Relaxed structures: Mn3Sn2

The outermost plane of Sn on both faces of a (10-11) film of Mn3Sn2 was replaced by Si, Ga or Pb. The film has 20 atoms in its cell. They relaxed, at the in-plane lattice that an earlier step gave it.

A (10-11) film of Mn3Sn2, about 9 Å thick, spin-polarized, not the ground state, relaxed in PBEsol (doubtful):
20
Lattice="5.2895 0 0 -2.6447 6.5266 0 0 0 21.0198" pbc="T T F"
Sn 0 2.055 6.333
Mn 2.645 2.358 6.866
Sn 0 6.221 7.389
Mn -1.314 3.85 7.881
Mn 1.314 3.85 7.881
Mn 1.338 1.646 8.748
Mn 3.952 1.646 8.748
Sn 2.645 5.886 8.951
Mn 2.645 3.32 9.961
Sn 0 3.628 10.178
Sn 2.645 0.755 10.842
Mn 0 1.063 11.058
Sn 2.645 5.024 12.069
Mn 1.307 2.737 12.271
Mn 3.982 2.737 12.271
Mn 1.331 0.533 13.138
Mn 3.958 0.533 13.138
Sn 0 4.689 13.631
Mn 0 2.025 14.154
Sn 2.645 2.328 14.687

A (10-11) film of Mn3Sn2, about 9 Å thick, with Si for the outermost Sn, spin-polarized, relaxed in PBEsol (doubtful):
20
Lattice="5.2895 0 0 -2.6447 6.5266 0 0 0 21.3519" pbc="T T F"
Si 0 2.201 7.021
Mn 2.645 2.282 7.038
Sn 0 6.203 7.515
Mn -1.301 3.906 8.029
Mn 1.301 3.906 8.029
Mn 1.313 1.656 8.98
Mn 3.976 1.656 8.98
Sn 2.645 5.899 9.065
Mn 2.645 3.342 10.107
Sn 0 3.723 10.332
Sn 2.645 0.66 11.02
Mn 0 1.041 11.245
Sn 2.645 5.01 12.287
Mn 1.332 2.727 12.372
Mn 3.958 2.727 12.372
Mn 1.344 0.477 13.323
Mn 3.946 0.477 13.323
Sn 0 4.706 13.836
Mn 0 2.101 14.314
Si 2.645 2.182 14.33

A (10-11) film of Mn3Sn2, about 9 Å thick, with Ga for the outermost Sn, spin-polarized, relaxed in PBEsol (doubtful):
20
Lattice="5.2895 0 0 -2.6447 6.5266 0 0 0 21.3519" pbc="T T F"
Ga 0 2.098 6.91
Mn 2.645 2.36 7.058
Sn 0 6.276 7.547
Mn -1.303 3.922 8.033
Mn 1.303 3.922 8.033
Mn 1.329 1.718 9.048
Mn 3.96 1.718 9.048
Sn 2.645 5.939 9.119
Mn 2.645 3.39 10.066
Sn 0 3.742 10.326
Sn 2.645 0.641 11.026
Mn 0 0.993 11.286
Sn 2.645 4.971 12.233
Mn 1.315 2.665 12.304
Mn 3.974 2.665 12.304
Mn 1.342 0.461 13.319
Mn 3.948 0.461 13.319
Sn 0 4.633 13.805
Mn 0 2.024 14.294
Ga 2.645 2.285 14.442

A (10-11) film of Mn3Sn2, about 9 Å thick, with Pb for the outermost Sn, spin-polarized, relaxed in PBEsol (doubtful):
20
Lattice="5.2895 0 0 -2.6447 6.5266 0 0 0 21.3519" pbc="T T F"
Pb 0 2.058 6.301
Mn 2.645 2.361 7.043
Sn 0 6.227 7.55
Mn -1.316 3.832 8.053
Mn 1.316 3.832 8.053
Mn 1.332 1.657 8.914
Mn 3.957 1.657 8.914
Sn 2.645 5.884 9.112
Mn 2.645 3.317 10.132
Sn 0 3.637 10.354
Sn 2.645 0.746 10.998
Mn 0 1.066 11.22
Sn 2.645 5.026 12.24
Mn 1.313 2.726 12.438
Mn 3.977 2.726 12.438
Mn 1.329 0.551 13.299
Mn 3.961 0.551 13.299
Sn 0 4.683 13.802
Mn 0 2.022 14.309
Pb 2.645 2.325 15.05
